Relaxed crystal structures

CaMg3 (Pm-3m), no spin, relaxed in PBE:
{"group": "Pm-3m", "cell": {"a": 4.773}, "sites": [["Ca", "1a", 0, 0, 0], ["Mg", "3c", 0, 0.5, 0.5]]}
